Relaxed surfaces of NiB (Pnma)

Miller indices refer to the conventional cell with roughly a = 5.5 Å, b = 3.0 Å, c = 3.9 Å. A slab's termination, or an adsorbate's site, needn't be the most stable one. Unless it was free, the lattice is the bulk crystal's, which may come from another functional.

A (210) slab (16 B and 16 Ni atoms), relaxed in r2SCAN:
32
Lattice="3.9294 0 0 0 8.0445 0 0 0 20.7225" pbc="T T F"
B 3.436 1.448 7.063
B 2.458 5.47 7.063
Ni 3.442 3.523 7.247
Ni 2.453 7.545 7.247
B 0.488 0.066 7.542
Ni 1.485 1.896 7.536
B 1.477 4.088 7.542
Ni 0.48 5.919 7.536
B 2.397 3.264 8.932
B 3.497 7.286 8.932
Ni 3.474 1.394 9.161
Ni 2.42 5.416 9.161
Ni 0.498 3.821 9.598
Ni 1.466 7.844 9.598
B 1.502 1.95 9.723
B 0.462 5.972 9.723
B 2.427 1.116 10.999
B 3.467 5.138 10.999
Ni 2.463 3.266 11.125
Ni 3.431 7.288 11.125
Ni 0.455 1.671 11.561
Ni 1.51 5.694 11.561
B 0.433 3.824 11.79
B 1.532 7.846 11.79
Ni 2.445 1.169 13.186
B 3.442 2.999 13.18
Ni 3.449 5.191 13.186
B 2.452 7.021 13.18
Ni 1.477 3.565 13.475
Ni 0.488 7.587 13.475
B 0.493 1.617 13.66
B 1.472 5.64 13.66

A (210) slab with H added as an adsorbate (32 B, 1 H and 32 Ni atoms), relaxed in r2SCAN with the first 32 atoms held:
65
Lattice="7.8588 0 0 0 8.0445 0 0 0 20.7225" pbc="T T F"
B 3.436 1.448 5.813
B 7.366 1.448 5.813
B 2.458 5.47 5.813
B 6.387 5.47 5.813
Ni 3.442 3.523 5.997
Ni 7.371 3.523 5.997
Ni 2.453 7.545 5.997
Ni 6.382 7.545 5.997
B 0.488 0.066 6.292
B 4.417 0.066 6.292
Ni 1.485 1.896 6.286
Ni 5.414 1.896 6.286
B 1.477 4.088 6.292
B 5.406 4.088 6.292
Ni 0.48 5.919 6.286
Ni 4.409 5.919 6.286
B 2.397 3.264 7.682
B 6.327 3.264 7.682
B 3.497 7.286 7.682
B 7.426 7.286 7.682
Ni 3.474 1.394 7.911
Ni 7.404 1.394 7.911
Ni 2.42 5.416 7.911
Ni 6.349 5.416 7.911
Ni 0.498 3.821 8.348
Ni 4.428 3.821 8.348
Ni 1.466 7.844 8.348
Ni 5.396 7.844 8.348
B 1.502 1.95 8.473
B 5.432 1.95 8.473
B 0.462 5.972 8.473
B 4.392 5.972 8.473
B 2.435 1.112 9.746
B 6.36 1.11 9.747
B 7.388 5.135 9.747
B 3.454 5.132 9.759
Ni 2.475 3.259 9.867
Ni 6.39 3.263 9.87
Ni 3.418 7.269 9.866
Ni 7.369 7.282 9.874
Ni 0.458 1.655 10.301
Ni 4.391 1.664 10.304
Ni 5.427 5.707 10.265
Ni 1.488 5.663 10.377
B 0.433 3.816 10.53
B 4.382 3.815 10.533
B 1.539 7.837 10.536
B 5.462 7.839 10.537
Ni 2.46 1.178 11.922
Ni 6.382 1.169 11.925
B 3.457 2.997 11.927
B 7.368 3.003 11.916
Ni 3.498 5.178 11.898
Ni 7.347 5.178 11.876
B 2.444 7.005 11.885
B 6.39 7.018 11.921
Ni 1.479 3.538 12.184
Ni 5.418 3.552 12.232
Ni 0.487 7.615 12.213
Ni 4.421 7.582 12.212
B 0.507 1.635 12.403
B 4.434 1.615 12.407
B 5.411 5.638 12.392
B 1.549 5.698 12.634
H 1.403 5.339 13.779

A (210) slab with CO added as an adsorbate (32 B, 1 C, 32 Ni and 1 O atoms), relaxed in r2SCAN with the first 32 atoms held:
66
Lattice="7.8588 0 0 0 8.0445 0 0 0 20.7225" pbc="T T F"
B 3.436 1.448 5.813
B 7.366 1.448 5.813
B 2.458 5.47 5.813
B 6.387 5.47 5.813
Ni 3.442 3.523 5.997
Ni 7.371 3.523 5.997
Ni 2.453 7.545 5.997
Ni 6.382 7.545 5.997
B 0.488 0.066 6.292
B 4.417 0.066 6.292
Ni 1.485 1.896 6.286
Ni 5.414 1.896 6.286
B 1.477 4.088 6.292
B 5.406 4.088 6.292
Ni 0.48 5.919 6.286
Ni 4.409 5.919 6.286
B 2.397 3.264 7.682
B 6.327 3.264 7.682
B 3.497 7.286 7.682
B 7.426 7.286 7.682
Ni 3.474 1.394 7.911
Ni 7.404 1.394 7.911
Ni 2.42 5.416 7.911
Ni 6.349 5.416 7.911
Ni 0.498 3.821 8.348
Ni 4.428 3.821 8.348
Ni 1.466 7.844 8.348
Ni 5.396 7.844 8.348
B 1.502 1.95 8.473
B 5.432 1.95 8.473
B 0.462 5.972 8.473
B 4.392 5.972 8.473
B 2.432 1.11 9.743
B 6.358 1.112 9.747
B 7.389 5.139 9.744
B 3.454 5.135 9.757
Ni 2.47 3.255 9.867
Ni 6.385 3.266 9.871
Ni 3.423 7.27 9.864
Ni 7.362 7.289 9.88
Ni 0.457 1.662 10.306
Ni 4.391 1.662 10.299
Ni 5.428 5.706 10.276
Ni 1.488 5.67 10.369
B 0.429 3.816 10.522
B 4.37 3.817 10.534
B 1.541 7.836 10.533
B 5.452 7.84 10.533
Ni 2.457 1.177 11.918
Ni 6.37 1.163 11.928
B 3.447 2.998 11.937
B 7.359 2.992 11.914
Ni 3.492 5.173 11.909
Ni 7.339 5.17 11.881
B 2.438 7.025 11.91
B 6.384 7.02 11.94
Ni 1.466 3.526 12.205
Ni 5.411 3.548 12.229
Ni 0.476 7.632 12.212
Ni 4.416 7.587 12.211
B 0.497 1.624 12.408
B 4.428 1.616 12.407
B 5.402 5.633 12.391
B 1.521 5.718 12.62
C 1.459 5.125 13.97
O 1.391 4.737 15.056

A (210) slab with CO added as an adsorbate (32 B, 1 C, 32 Ni and 1 O atoms), relaxed in r2SCAN with the first 32 atoms held:
66
Lattice="7.8588 0 0 0 8.0445 0 0 0 20.7225" pbc="T T F"
B 3.436 1.448 5.813
B 7.366 1.448 5.813
B 2.458 5.47 5.813
B 6.387 5.47 5.813
Ni 3.442 3.523 5.997
Ni 7.371 3.523 5.997
Ni 2.453 7.545 5.997
Ni 6.382 7.545 5.997
B 0.488 0.066 6.292
B 4.417 0.066 6.292
Ni 1.485 1.896 6.286
Ni 5.414 1.896 6.286
B 1.477 4.088 6.292
B 5.406 4.088 6.292
Ni 0.48 5.919 6.286
Ni 4.409 5.919 6.286
B 2.397 3.264 7.682
B 6.327 3.264 7.682
B 3.497 7.286 7.682
B 7.426 7.286 7.682
Ni 3.474 1.394 7.911
Ni 7.404 1.394 7.911
Ni 2.42 5.416 7.911
Ni 6.349 5.416 7.911
Ni 0.498 3.821 8.348
Ni 4.428 3.821 8.348
Ni 1.466 7.844 8.348
Ni 5.396 7.844 8.348
B 1.502 1.95 8.473
B 5.432 1.95 8.473
B 0.462 5.972 8.473
B 4.392 5.972 8.473
B 2.429 1.118 9.742
B 6.359 1.114 9.743
B 3.457 5.136 9.75
B 7.407 5.13 9.751
Ni 6.389 3.268 9.867
Ni 3.436 7.285 9.87
Ni 7.362 7.288 9.876
Ni 2.446 3.269 9.98
Ni 0.455 1.669 10.302
Ni 4.392 1.661 10.295
Ni 1.511 5.69 10.322
Ni 5.442 5.691 10.293
B 4.378 3.82 10.531
B 1.534 7.841 10.527
B 5.452 7.836 10.526
B 0.435 3.825 10.568
Ni 2.455 1.152 11.887
Ni 6.369 1.152 11.915
B 3.466 2.99 11.918
B 7.374 2.989 11.886
Ni 3.466 5.2 11.909
Ni 7.368 5.212 11.916
B 2.46 7.031 11.919
B 6.383 7.029 11.932
Ni 5.421 3.572 12.211
Ni 0.488 7.592 12.23
Ni 4.422 7.592 12.221
B 0.466 1.591 12.383
B 4.428 1.624 12.402
Ni 1.468 3.594 12.426
B 5.397 5.645 12.402
B 1.461 5.692 12.391
C 1.772 3.571 14.176
O 1.956 3.547 15.298

A (210) slab (32 B and 32 Ni atoms), relaxed in HSE06+D4 with the first 32 atoms held:
64
Lattice="7.8588 0 0 0 8.0445 0 0 0 20.7225" pbc="T T F"
B 3.436 1.448 5.813
B 7.366 1.448 5.813
B 2.458 5.47 5.813
B 6.387 5.47 5.813
Ni 3.442 3.523 5.997
Ni 7.371 3.523 5.997
Ni 2.453 7.545 5.997
Ni 6.382 7.545 5.997
B 0.488 0.066 6.292
B 4.417 0.066 6.292
Ni 1.485 1.896 6.286
Ni 5.414 1.896 6.286
B 1.477 4.088 6.292
B 5.406 4.088 6.292
Ni 0.48 5.919 6.286
Ni 4.409 5.919 6.286
B 2.397 3.264 7.682
B 6.327 3.264 7.682
B 3.497 7.286 7.682
B 7.426 7.286 7.682
Ni 3.474 1.394 7.911
Ni 7.404 1.394 7.911
Ni 2.42 5.416 7.911
Ni 6.349 5.416 7.911
Ni 0.498 3.821 8.348
Ni 4.428 3.821 8.348
Ni 1.466 7.844 8.348
Ni 5.396 7.844 8.348
B 1.502 1.95 8.473
B 5.432 1.95 8.473
B 0.462 5.972 8.473
B 4.392 5.972 8.473
B 2.455 1.1 9.708
B 6.385 1.1 9.708
B 3.439 5.122 9.708
B 7.368 5.122 9.708
Ni 2.491 3.243 9.839
Ni 6.42 3.243 9.839
Ni 3.404 7.265 9.839
Ni 7.333 7.265 9.839
Ni 0.473 1.643 10.259
Ni 4.403 1.643 10.259
Ni 1.492 5.666 10.259
Ni 5.421 5.666 10.259
B 0.426 3.827 10.507
B 4.355 3.827 10.507
B 1.539 7.85 10.507
B 5.468 7.85 10.507
B 3.439 2.995 11.823
B 7.368 2.995 11.823
B 2.455 7.017 11.823
B 6.385 7.017 11.823
Ni 2.456 1.194 11.857
Ni 6.385 1.194 11.857
Ni 3.438 5.216 11.857
Ni 7.368 5.216 11.857
Ni 1.473 3.58 12.168
Ni 5.403 3.58 12.168
Ni 0.491 7.602 12.168
Ni 4.421 7.602 12.168
B 0.507 1.63 12.304
B 4.437 1.63 12.304
B 1.457 5.653 12.304
B 5.387 5.653 12.304

A (210) slab with H added as an adsorbate (32 B, 1 H and 32 Ni atoms), relaxed in HSE06+D4 with the first 32 atoms held:
65
Lattice="7.8588 0 0 0 8.0445 0 0 0 20.7225" pbc="T T F"
B 3.436 1.448 5.813
B 7.366 1.448 5.813
B 2.458 5.47 5.813
B 6.387 5.47 5.813
Ni 3.442 3.523 5.997
Ni 7.371 3.523 5.997
Ni 2.453 7.545 5.997
Ni 6.382 7.545 5.997
B 0.488 0.066 6.292
B 4.417 0.066 6.292
Ni 1.485 1.896 6.286
Ni 5.414 1.896 6.286
B 1.477 4.088 6.292
B 5.406 4.088 6.292
Ni 0.48 5.919 6.286
Ni 4.409 5.919 6.286
B 2.397 3.264 7.682
B 6.327 3.264 7.682
B 3.497 7.286 7.682
B 7.426 7.286 7.682
Ni 3.474 1.394 7.911
Ni 7.404 1.394 7.911
Ni 2.42 5.416 7.911
Ni 6.349 5.416 7.911
Ni 0.498 3.821 8.348
Ni 4.428 3.821 8.348
Ni 1.466 7.844 8.348
Ni 5.396 7.844 8.348
B 1.502 1.95 8.473
B 5.432 1.95 8.473
B 0.462 5.972 8.473
B 4.392 5.972 8.473
B 2.464 1.107 9.709
B 6.388 1.098 9.707
B 3.429 5.128 9.727
B 7.363 5.127 9.713
Ni 2.497 3.245 9.839
Ni 6.416 3.247 9.834
Ni 3.394 7.252 9.824
Ni 7.349 7.268 9.839
Ni 0.472 1.632 10.245
Ni 5.419 5.694 10.211
Ni 4.409 1.643 10.253
Ni 1.475 5.645 10.323
B 0.43 3.829 10.497
B 4.373 3.825 10.504
B 5.468 7.842 10.502
B 1.551 7.851 10.506
Ni 2.477 1.209 11.849
Ni 6.395 1.199 11.847
B 3.449 3.004 11.833
B 7.359 3.005 11.81
Ni 3.494 5.201 11.838
Ni 7.333 5.212 11.815
B 2.446 7.007 11.786
B 6.399 7.024 11.82
Ni 1.469 3.549 12.139
Ni 5.422 3.565 12.173
Ni 0.492 7.631 12.166
Ni 4.426 7.599 12.155
B 4.455 1.642 12.306
B 0.528 1.659 12.295
B 5.399 5.662 12.286
B 1.551 5.715 12.509
H 1.468 5.138 13.579

A (210) slab with CO added as an adsorbate (32 B, 1 C, 32 Ni and 1 O atoms), relaxed in HSE06+D4 with the first 32 atoms held:
66
Lattice="7.8588 0 0 0 8.0445 0 0 0 20.7225" pbc="T T F"
B 3.436 1.448 5.813
B 7.366 1.448 5.813
B 2.458 5.47 5.813
B 6.387 5.47 5.813
Ni 3.442 3.523 5.997
Ni 7.371 3.523 5.997
Ni 2.453 7.545 5.997
Ni 6.382 7.545 5.997
B 0.488 0.066 6.292
B 4.417 0.066 6.292
Ni 1.485 1.896 6.286
Ni 5.414 1.896 6.286
B 1.477 4.088 6.292
B 5.406 4.088 6.292
Ni 0.48 5.919 6.286
Ni 4.409 5.919 6.286
B 2.397 3.264 7.682
B 6.327 3.264 7.682
B 3.497 7.286 7.682
B 7.426 7.286 7.682
Ni 3.474 1.394 7.911
Ni 7.404 1.394 7.911
Ni 2.42 5.416 7.911
Ni 6.349 5.416 7.911
Ni 0.498 3.821 8.348
Ni 4.428 3.821 8.348
Ni 1.466 7.844 8.348
Ni 5.396 7.844 8.348
B 1.502 1.95 8.473
B 5.432 1.95 8.473
B 0.462 5.972 8.473
B 4.392 5.972 8.473
B 2.463 1.101 9.701
B 6.384 1.098 9.703
B 3.433 5.127 9.721
B 7.364 5.128 9.708
Ni 2.5 3.236 9.828
Ni 6.406 3.25 9.84
Ni 3.398 7.252 9.823
Ni 7.334 7.274 9.84
Ni 4.408 1.64 10.248
Ni 5.415 5.685 10.227
Ni 0.475 1.637 10.251
Ni 1.466 5.65 10.322
B 0.419 3.827 10.49
B 4.365 3.824 10.506
B 1.552 7.846 10.493
B 5.456 7.842 10.495
Ni 2.475 1.204 11.841
Ni 6.379 1.194 11.847
B 3.438 3.009 11.841
B 7.346 2.996 11.815
Ni 7.324 5.196 11.824
B 2.443 7.025 11.801
B 6.391 7.019 11.822
Ni 3.483 5.19 11.855
Ni 1.453 3.528 12.138
Ni 4.419 7.598 12.149
Ni 0.48 7.65 12.149
Ni 5.412 3.563 12.181
B 0.515 1.644 12.293
B 4.446 1.641 12.304
B 5.384 5.651 12.289
B 1.529 5.725 12.509
C 1.428 5.229 13.896
O 1.34 4.894 14.986
